Relaxed surfaces of GePd3O8 (R-3m)

Miller indices refer to the conventional cell with roughly a = 6.0 Å, c = 14.5 Å. A slab's termination, or an adsorbate's site, needn't be the most stable one. Unless it was free, the lattice is the bulk crystal's, which may come from another functional.

A (01-12) slab (3 Ge, 24 O and 9 Pd atoms), relaxed in r2SCAN with the first 12 atoms held:
36
Lattice="5.8769 0 0 0 6.0524 0 0 0 25.1173" pbc="T T F"
O 3.186 0 11.434
O 5.811 0 11.354
Pd 4.497 1.513 11.551
Pd 4.497 4.539 11.551
O 3.182 3.026 11.747
O 5.808 3.026 11.668
O 4.518 1.73 13.553
O 4.518 4.323 13.553
Pd 0.178 3.026 13.658
Ge 3.117 3.026 13.658
O 1.715 1.73 13.763
O 1.715 4.323 13.763
O 2.604 3.026 7.17
O 0.141 3.026 7.297
Pd 1.379 1.564 7.395
Pd 1.379 4.488 7.395
O 2.706 0 7.452
O 0.061 0 7.559
O 1.402 1.3 9.339
O 1.402 4.753 9.339
Pd 2.934 0 9.437
Ge 5.83 0 9.412
O 4.457 1.304 9.554
O 4.457 4.749 9.554
O 0.412 3.026 15.64
O 3.035 3.026 15.589
O 0.388 0 15.841
Pd 1.707 1.518 15.771
Pd 1.707 4.534 15.771
O 3.016 0 15.942
Ge 0.172 0 17.695
O 1.626 1.272 17.777
O 1.626 4.781 17.777
Pd 3.269 0 17.866
O 4.754 1.232 18
O 4.754 4.82 18

A (0001) slab (6 Ge, 48 O and 18 Pd atoms), relaxed in r2SCAN:
72
Lattice="6.0524 0 0 0 10.4831 0 0 0 28.4556" pbc="T T F"
Ge 0 0 7.133
O 1.315 0.759 8.308
O 4.737 0.759 8.308
O 0 8.962 8.325
O 0 3.521 8.513
O 3.026 8.712 8.507
O 3.026 3.595 8.584
O 1.596 6.067 8.591
O 4.456 6.067 8.591
Pd 0 1.76 9.49
Pd 1.539 4.387 9.511
Pd 4.514 4.387 9.511
Pd 3.026 6.954 9.513
Pd 1.517 9.608 9.493
Pd 4.536 9.608 9.493
O 0 0.008 10.464
O 3.026 5.239 10.547
O 1.286 2.72 10.679
O 4.767 2.72 10.679
O 0 4.986 10.707
O 1.718 8.015 10.684
O 4.334 8.015 10.684
O 3.026 10.241 10.655
Ge 0 3.487 11.865
Ge 3.026 8.743 11.864
O 3.026 7.242 13.043
O 1.731 9.493 13.049
O 4.322 9.493 13.049
O 0 1.994 13.065
O 1.297 4.234 13.059
O 4.755 4.234 13.059
O 3.026 1.749 13.25
O 0 6.987 13.238
Pd 3.026 0 14.228
Pd 1.512 2.618 14.236
Pd 4.541 2.618 14.236
Pd 0 5.242 14.228
Pd 1.512 7.865 14.22
Pd 4.541 7.865 14.22
O 0 3.496 15.218
O 3.026 8.734 15.206
O 1.731 0.99 15.407
O 4.322 0.99 15.407
O 3.026 3.241 15.413
O 1.297 6.249 15.396
O 4.755 6.249 15.396
O 0 8.489 15.39
Ge 3.026 1.74 16.592
Ge 0 6.996 16.591
O 0 5.497 17.749
O 3.026 0.242 17.8
O 1.718 2.468 17.772
O 4.334 2.468 17.772
O 1.286 7.763 17.777
O 4.767 7.763 17.777
O 3.026 5.244 17.909
O 0 10.475 17.992
Pd 3.026 3.529 18.942
Pd 1.539 6.096 18.944
Pd 4.514 6.096 18.944
Pd 1.517 0.875 18.962
Pd 4.536 0.875 18.962
Pd 0 8.723 18.965
O 3.026 1.771 19.948
O 1.596 4.416 19.865
O 4.456 4.416 19.865
O 3.026 6.888 19.872
O 0 6.962 19.942
O 0 1.522 20.131
O 1.315 9.724 20.148
O 4.737 9.724 20.148
Ge 0 0 21.323

A (01-15) slab (10 Ge, 80 O and 30 Pd atoms), relaxed in r2SCAN with the first 46 atoms held:
120
Lattice="10.3827 0 0 -3.5281 11.5792 0 0 0 26.7945" pbc="T T F"
O 6.639 0.667 11.059
O 5.884 3.148 11.059
O 0.517 3.321 11.105
O 4.875 6.457 11.059
O 4.12 8.938 11.059
O -1.247 9.111 11.105
Pd 7.636 2.327 11.616
Pd 5.872 8.116 11.616
O 4.372 1.332 12.127
O 2.608 7.122 12.127
O 9.388 1.505 12.173
O 8.632 3.986 12.173
O 7.624 7.295 12.173
O 6.868 9.775 12.173
O 3.366 4.189 12.413
O 1.602 9.979 12.413
Pd 5.872 0.207 12.863
Ge -0.202 3.102 12.863
Pd 4.99 3.102 12.863
Pd 4.108 5.997 12.863
Ge -1.966 8.892 12.863
Pd 3.226 8.892 12.863
O 6.614 2.015 13.313
O 4.85 7.805 13.313
O 1.347 2.219 13.553
O 0.591 4.699 13.553
O 5.608 4.872 13.599
O -0.417 8.008 13.553
O -1.173 10.489 13.553
O 3.844 10.662 13.599
Pd 2.344 3.878 14.11
Pd 0.58 9.667 14.11
O 9.462 2.883 14.621
O 7.698 8.673 14.621
O 4.096 3.056 14.667
O 3.34 5.537 14.667
O 2.332 8.846 14.667
O 1.576 11.326 14.667
O 8.456 5.74 14.907
O 6.692 11.53 14.907
Pd 0.58 1.758 15.357
Pd -0.302 4.653 15.357
Ge 4.889 4.653 15.357
Pd -1.184 7.548 15.357
Pd -2.067 10.443 15.357
Ge 3.125 10.443 15.357
O 7.812 5.543 6.514
O 2.83 4.025 7.22
O 1.068 9.818 7.205
O 3.517 1.072 7.413
O 1.754 6.862 7.412
Ge 6.792 11.56 7.827
Pd 4.236 2.924 7.928
Pd 3.384 5.722 7.93
Ge 8.59 5.781 7.925
Pd 2.469 8.715 7.923
Pd 1.616 11.516 7.921
O 3.166 10.456 8.343
O 4.916 4.662 8.38
O -0.244 4.897 8.543
O -1.001 7.378 8.542
O 0.788 1.598 8.573
O 5.771 1.757 8.624
O 4.004 7.549 8.628
O -1.984 10.692 8.573
Pd 2.518 0.766 9.123
Pd 0.753 6.557 9.113
O 7.866 5.56 9.641
O 3.518 2.431 9.681
O 2.499 5.735 9.679
O 1.745 8.216 9.675
O 6.121 11.356 9.657
O 0.751 11.521 9.677
O 8.653 2.635 9.912
O 6.887 8.427 9.912
Pd -0.105 1.545 10.373
Ge 5.126 1.561 10.363
Pd -0.992 4.438 10.375
Pd -1.877 7.343 10.375
Ge 3.362 7.352 10.365
Pd -2.754 10.238 10.372
O 1.503 0.458 10.836
O -0.266 6.247 10.829
O 1.324 3.567 15.804
O -0.44 9.354 15.802
O 7.465 0.455 16.036
O 2.104 0.641 16.031
O 6.456 3.753 16.036
O 5.714 6.228 16.013
O 0.353 6.434 16.007
O 4.689 9.566 16.009
Pd 7.461 5.429 16.614
Pd 5.673 11.206 16.604
O 4.194 4.395 17.088
O 2.411 10.217 17.093
O -0.165 1.276 17.186
O -1.168 4.644 17.19
O -1.914 7.053 17.186
O -2.968 10.41 17.17
O 4.927 1.466 17.449
O 3.118 7.244 17.363
Ge 1.448 0.434 17.773
Pd 5.732 3.252 17.823
Ge -0.225 6.241 17.773
Pd 4.777 6.193 17.848
Pd 3.904 9.044 17.844
Pd 6.587 0.403 17.887
O 6.416 5.112 18.302
O 5.422 7.951 18.292
O 4.666 10.854 18.31
O 7.152 2.172 18.49
O -0.776 10.927 18.461
O 1.1 5.328 18.564
O 0.367 7.724 18.588
O 2.209 1.717 18.719
Pd 3.916 0.736 18.984
Pd 2.126 6.943 19.006
O 3.735 5.92 19.434
O 2.897 8.684 19.434
O 5.607 0.206 19.563

A (11-23) slab (10 Ge, 80 O and 30 Pd atoms), relaxed in r2SCAN with the first 44 atoms held:
120
Lattice="10.3827 0 0 3.1248 11.3308 0 0 0 27.0938" pbc="T T F"
O 8.658 0.548 11.247
O 10.22 6.213 11.247
O 9.388 3.07 11.319
O 10.95 8.735 11.319
Pd 7.636 2.189 11.778
Pd 9.198 7.855 11.778
O 5.884 1.309 12.237
O 7.446 6.974 12.237
O 6.614 3.831 12.309
O 8.176 9.496 12.309
O 0.517 1.267 12.411
O 2.079 6.933 12.411
O 1.347 3.945 12.601
O 2.91 9.611 12.601
Pd 9.4 0.086 13.052
Pd 4.99 2.919 13.052
Ge 10.181 2.919 13.052
Pd 10.962 5.752 13.052
Pd 6.552 8.584 13.052
Ge 11.744 8.584 13.052
O 8.632 1.893 13.503
O 10.195 7.558 13.503
O 9.462 4.571 13.693
O 11.025 10.236 13.693
O 3.366 2.007 13.795
O 4.928 7.672 13.795
O 4.096 4.529 13.867
O 5.658 10.194 13.867
Pd 2.344 3.649 14.326
Pd 3.906 9.314 14.326
O 10.974 2.768 14.785
O 12.537 8.434 14.785
O 11.704 5.29 14.857
O 13.267 10.956 14.857
O 5.608 2.727 14.959
O 7.17 8.392 14.959
O 6.438 5.405 15.15
O 8 11.07 15.15
Pd 4.108 1.546 15.6
Ge 4.889 4.378 15.6
Pd 10.08 4.378 15.6
Pd 5.67 7.211 15.6
Ge 6.451 10.044 15.6
Pd 11.643 10.044 15.6
O 5.962 0.796 6.501
O 7.525 6.461 6.501
O 2.206 3.98 7.318
O 3.768 9.646 7.318
O 1.503 0.936 7.5
O 3.065 6.601 7.5
Pd 5.277 0.082 7.91
Pd 6.84 5.747 7.91
Pd 0.786 2.829 7.957
Pd 2.348 8.494 7.957
Ge 1.598 5.493 8.109
Ge 3.16 11.158 8.109
O 10.425 4.582 8.338
O 11.987 10.248 8.338
O 9.656 1.543 8.571
O 11.219 7.209 8.571
O 5.178 4.788 8.709
O 6.741 10.453 8.709
O 4.284 1.661 8.758
O 5.846 7.326 8.758
Pd 2.564 0.722 9.217
Pd 4.126 6.388 9.217
O 1.49 2.371 9.705
O 3.053 8.037 9.705
O 2.411 5.49 9.788
O 3.973 11.155 9.788
O 7.353 5.473 9.857
O 8.916 11.138 9.857
O 6.639 2.488 10.049
O 8.201 8.154 10.049
Pd 10.273 1.446 10.501
Ge 5.09 1.468 10.498
Pd 5.873 4.299 10.51
Ge 6.653 7.134 10.498
Pd 11.836 7.112 10.501
Pd 7.435 9.964 10.51
O 3.553 0.449 10.953
O 5.116 6.115 10.953
O 4.369 3.113 11.148
O 5.932 8.778 11.148
O 3.339 3.354 16.055
O 4.902 9.019 16.055
O 2.618 0.377 16.239
O 4.18 6.042 16.239
O 7.579 0.339 16.306
O 9.141 6.004 16.306
O 8.447 3.486 16.37
O 10.009 9.151 16.37
Pd 7.42 5.124 16.88
Pd 8.982 10.789 16.88
O 4.879 1.123 17.391
O 5.65 4.274 17.353
O 6.442 6.789 17.391
O 7.212 9.94 17.353
O 10.709 4.322 17.524
O 12.272 9.987 17.524
O 9.959 1.251 17.679
O 11.521 6.916 17.679
Ge 8.345 0.337 17.998
Ge 9.907 6.003 17.998
Pd 3.185 0.271 18.167
Pd 9.246 3.044 18.191
Pd 4.747 5.936 18.167
Pd 10.808 8.709 18.191
O 8.471 4.884 18.609
O 10.034 10.55 18.609
O 7.81 1.827 18.783
O 9.372 7.493 18.783
O 3.095 5.234 18.883
O 4.657 10.9 18.883
Pd 1.107 1.423 19.012
Pd 2.669 7.089 19.012
O 2.962 1.579 19.526
O 4.524 7.244 19.526
O 10.303 2.611 19.787
O 11.865 8.277 19.787
